Relaxed surfaces of Sc4Hf7N12 (C2/m)

Miller indices refer to the conventional cell with roughly a = 9.0 Å, b = 9.0 Å, c = 7.1 Å, beta = 108.5°. A slab's termination, or an adsorbate's site, needn't be the most stable one. Unless it was free, the lattice is the bulk crystal's, which may come from another functional.

A (001) slab (14 Hf, 24 N and 8 Sc atoms), relaxed in r2SCAN:
46
Lattice="6.3867 0 0 -0.017 6.3866 0 0 0 26.3838" pbc="T T F"
N 1.601 4.773 7.419
N 1.599 1.621 7.629
N 4.759 1.624 7.617
N 4.753 4.783 7.629
Hf 3.158 3.22 7.738
Hf 0.03 3.25 7.749
Hf 3.119 6.348 7.749
Sc -0.006 6.376 7.716
N 3.23 0.059 9.791
N 6.298 0.089 9.848
N 3.249 3.129 9.763
N 6.32 3.156 9.791
Sc 1.566 1.588 9.874
Hf 4.781 1.601 9.879
Sc 4.786 4.817 9.874
Hf 0.012 3.248 12.05
Sc 3.114 3.264 11.987
Hf 0.012 6.357 12.043
Hf 3.122 6.366 12.05
N 1.574 1.611 12.075
N 4.781 1.602 12.072
N 4.763 4.809 12.075
N 1.544 4.83 12.172
N 3.187 3.192 14.212
N 3.174 0.024 14.309
N 6.354 0.033 14.312
Hf 1.609 1.655 14.334
Hf 4.718 1.664 14.34
N 6.354 3.212 14.309
Hf 4.719 4.773 14.334
Sc 1.617 4.757 14.397
Sc 3.182 0.047 16.51
Hf 6.353 0.033 16.505
N 4.837 1.546 16.536
Sc 6.332 3.205 16.51
N 1.517 1.576 16.593
N 1.482 4.892 16.621
N 4.798 4.865 16.593
Hf 1.611 1.673 18.634
Hf 1.573 4.801 18.646
Hf 4.701 4.771 18.634
Sc 4.737 1.645 18.667
N 3.148 0.013 18.755
N 6.376 0.011 18.767
N 6.365 3.238 18.755
N 3.129 3.249 18.965

A (001) slab with H added as an adsorbate (1 H, 14 Hf, 24 N and 8 Sc atoms), relaxed in r2SCAN with the first 23 atoms held:
47
Lattice="6.3867 0 0 -0.017 6.3866 0 0 0 26.3838" pbc="T T F"
N 1.601 4.773 6.169
N 1.599 1.621 6.379
N 4.759 1.624 6.367
N 4.753 4.783 6.379
Hf 3.158 3.22 6.488
Hf 0.03 3.25 6.499
Hf 3.119 6.348 6.499
Sc -0.006 6.376 6.466
N 3.23 0.059 8.541
N 3.249 3.129 8.513
N 6.32 3.156 8.541
N 6.298 0.089 8.598
Sc 1.566 1.588 8.624
Hf 4.781 1.601 8.629
Sc 4.786 4.817 8.624
Sc 3.114 3.264 10.737
N 1.574 1.611 10.825
N 4.781 1.602 10.822
Hf 0.012 3.248 10.8
N 4.763 4.809 10.825
Hf 0.012 6.357 10.793
Hf 3.122 6.366 10.8
N 1.544 4.83 10.922
N 3.19 3.194 12.959
N 3.181 0.026 13.076
N 6.35 0.027 13.058
Hf 1.615 1.661 13.092
Hf 4.728 1.661 13.088
N 6.358 3.215 13.076
Hf 4.715 4.768 13.105
Sc 1.614 4.767 13.15
Sc 3.158 0.096 15.282
Hf 6.378 0.058 15.3
N 1.494 1.556 15.291
N 4.846 1.554 15.288
Sc -0.002 3.18 15.279
N 4.795 4.871 15.309
N 1.489 4.898 15.379
Hf 1.564 4.81 17.417
Hf 4.696 4.765 17.354
N 3.162 0.018 17.474
Sc 4.751 1.638 17.456
N 6.369 3.252 17.471
N 6.305 6.334 17.463
Hf 1.645 1.703 17.631
N 3.135 3.251 17.713
H 1.318 1.419 19.464

A (001) slab with H added as an adsorbate (1 H, 14 Hf, 24 N and 8 Sc atoms), relaxed in r2SCAN with the first 23 atoms held:
47
Lattice="6.3867 0 0 -0.017 6.3866 0 0 0 26.3838" pbc="T T F"
N 1.601 4.773 6.169
N 1.599 1.621 6.379
N 4.759 1.624 6.367
N 4.753 4.783 6.379
Hf 3.158 3.22 6.488
Hf 0.03 3.25 6.499
Hf 3.119 6.348 6.499
Sc -0.006 6.376 6.466
N 3.23 0.059 8.541
N 3.249 3.129 8.513
N 6.32 3.156 8.541
N 6.298 0.089 8.598
Sc 1.566 1.588 8.624
Hf 4.781 1.601 8.629
Sc 4.786 4.817 8.624
Sc 3.114 3.264 10.737
N 1.574 1.611 10.825
N 4.781 1.602 10.822
Hf 0.012 3.248 10.8
N 4.763 4.809 10.825
Hf 0.012 6.357 10.793
Hf 3.122 6.366 10.8
N 1.544 4.83 10.922
N 6.355 0.03 13.045
N 3.187 3.19 12.96
N 3.177 0.025 13.055
Hf 1.605 1.649 13.102
Hf 4.719 1.662 13.1
N 6.352 3.209 13.055
Hf 4.724 4.776 13.102
Sc 1.616 4.757 13.15
Hf 6.353 0.032 15.231
Sc 3.183 0.043 15.269
N 4.829 1.551 15.294
Sc 6.333 3.201 15.269
N 1.529 1.581 15.352
N 1.494 4.877 15.386
N 4.79 4.852 15.35
Hf 1.542 1.603 17.381
Sc 4.765 1.615 17.4
Hf 1.54 4.831 17.391
Hf 4.769 4.838 17.38
N 3.146 0.012 17.53
N 6.372 0.012 17.536
N 6.363 3.238 17.53
N 3.137 3.239 17.946
H 3.168 3.208 18.976
